Relaxed structures: Pm-3m TiRu(110) on F-43m GaP(110)

3 cells of TiRu(110) on 2 of GaP(110), with [1-11] along [001]; the film is strained by +2.4% and +2.4% in the plane and −1.6% along its normal. The learned potential PET-MAD placed the film on the substrate, for up to three pairs of terminations. DFT then relaxed up to 6 Å on each side of the interface, with the rest of the substrate held and the rest of the film rigid, and the same atoms of each slab alone.

The interface (20 Ga, 20 P, 18 Ru and 18 Ti atoms), relaxed in r2SCAN+rVV10:
76
Lattice="0 5.4344 0 -7.6854 0 0 0 0 43.2" pbc="T T F"
P -3.849 1.202 6.514
P -0.006 1.202 6.514
Ga -5.77 2.338 7.114
Ga -1.927 2.338 7.114
Ga -3.843 0.001 8.563
Ga -0.001 0.001 8.563
P -5.766 4.078 8.649
P -1.924 4.078 8.649
P -3.843 1.336 10.54
P -0.001 1.336 10.54
Ga -5.763 2.704 10.578
Ga -1.92 2.704 10.578
Ga -3.843 0 12.476
Ga 0 0 12.476
P -5.764 4.076 12.476
P -1.921 4.076 12.476
P -3.843 1.359 14.398
P 0 1.359 14.398
Ga -5.764 2.717 14.398
Ga -1.921 2.717 14.398
Ga -3.843 0 16.319
Ga 0 0 16.319
P -5.764 4.076 16.319
P -1.921 4.076 16.319
P -3.843 1.359 18.24
P 0 1.359 18.24
Ga -5.764 2.717 18.24
Ga -1.921 2.717 18.24
Ga -3.832 5.42 20.139
P -5.761 4.078 20.176
P -1.914 4.069 20.171
Ga -7.684 5.432 20.153
P -3.827 1.358 22.038
P -7.683 1.372 22.058
Ga -5.739 2.696 22.09
Ga -1.921 2.748 22.127
Ga -3.911 0.066 23.957
Ga -7.673 0.166 24.034
P -5.788 3.881 24.136
P -1.917 4.029 24.122
Ti -4.93 2.11 25.997
Ti -7.522 3.8 26.017
Ti -2.256 0.362 26.083
Ru -2.409 2.934 26.177
Ru -4.875 4.877 26.188
Ru -7.4 1.247 26.264
Ti -6.185 0.287 28.21
Ru -3.625 1.198 28.219
Ti -1.063 2.124 28.231
Ru -6.177 3.036 28.219
Ti -3.637 3.92 28.193
Ru -1.073 4.815 28.226
Ti -2.348 0.297 30.336
Ti -4.906 2.113 30.335
Ti -7.462 3.927 30.345
Ru -7.466 1.208 30.357
Ru -2.345 3.014 30.354
Ru -4.903 4.831 30.357
Ru -3.624 1.207 32.442
Ru -6.186 3.019 32.442
Ru -1.062 4.83 32.442
Ti -6.188 0.303 32.464
Ti -1.064 2.114 32.464
Ti -3.626 3.926 32.464
Ti -2.341 0.301 34.649
Ru -7.466 1.208 34.581
Ti -4.903 2.112 34.649
Ru -2.342 3.019 34.581
Ti -7.465 3.924 34.649
Ru -4.904 4.831 34.581
Ru -3.619 1.205 36.563
Ru -6.181 3.016 36.563
Ru -1.057 4.828 36.563
Ti -6.179 0.304 36.712
Ti -1.056 2.115 36.712
Ti -3.617 3.927 36.712

The strained slab of Pm-3m TiRu(110) alone (18 Ru and 18 Ti atoms), relaxed in r2SCAN+rVV10:
36
Lattice="0 5.4344 0 -7.6854 0 0 0 0 24" pbc="T T F"
Ti -2.338 0.306 6.721
Ti -4.901 2.121 6.72
Ti -7.46 3.93 6.718
Ru -7.449 1.222 6.856
Ru -2.325 3.034 6.856
Ru -4.89 4.84 6.857
Ti -6.176 0.31 8.791
Ru -3.614 1.218 8.835
Ti -1.052 2.122 8.791
Ru -6.175 3.029 8.836
Ti -3.615 3.933 8.791
Ru -1.052 4.841 8.836
Ti -2.333 0.311 10.943
Ti -4.895 2.123 10.943
Ti -7.457 3.934 10.943
Ru -7.456 1.218 10.955
Ru -2.332 3.029 10.955
Ru -4.894 4.84 10.955
Ru -3.613 1.217 13.038
Ru -6.175 3.029 13.038
Ru -1.052 4.84 13.038
Ti -6.177 0.313 13.06
Ti -1.054 2.124 13.06
Ti -3.616 3.936 13.06
Ti -2.33 0.311 15.245
Ru -7.455 1.218 15.177
Ti -4.892 2.122 15.245
Ru -2.331 3.029 15.177
Ti -7.454 3.934 15.245
Ru -4.893 4.841 15.177
Ru -3.608 1.215 17.159
Ru -6.17 3.026 17.159
Ru -1.046 4.838 17.159
Ti -6.169 0.314 17.308
Ti -1.045 2.125 17.308
Ti -3.607 3.937 17.308
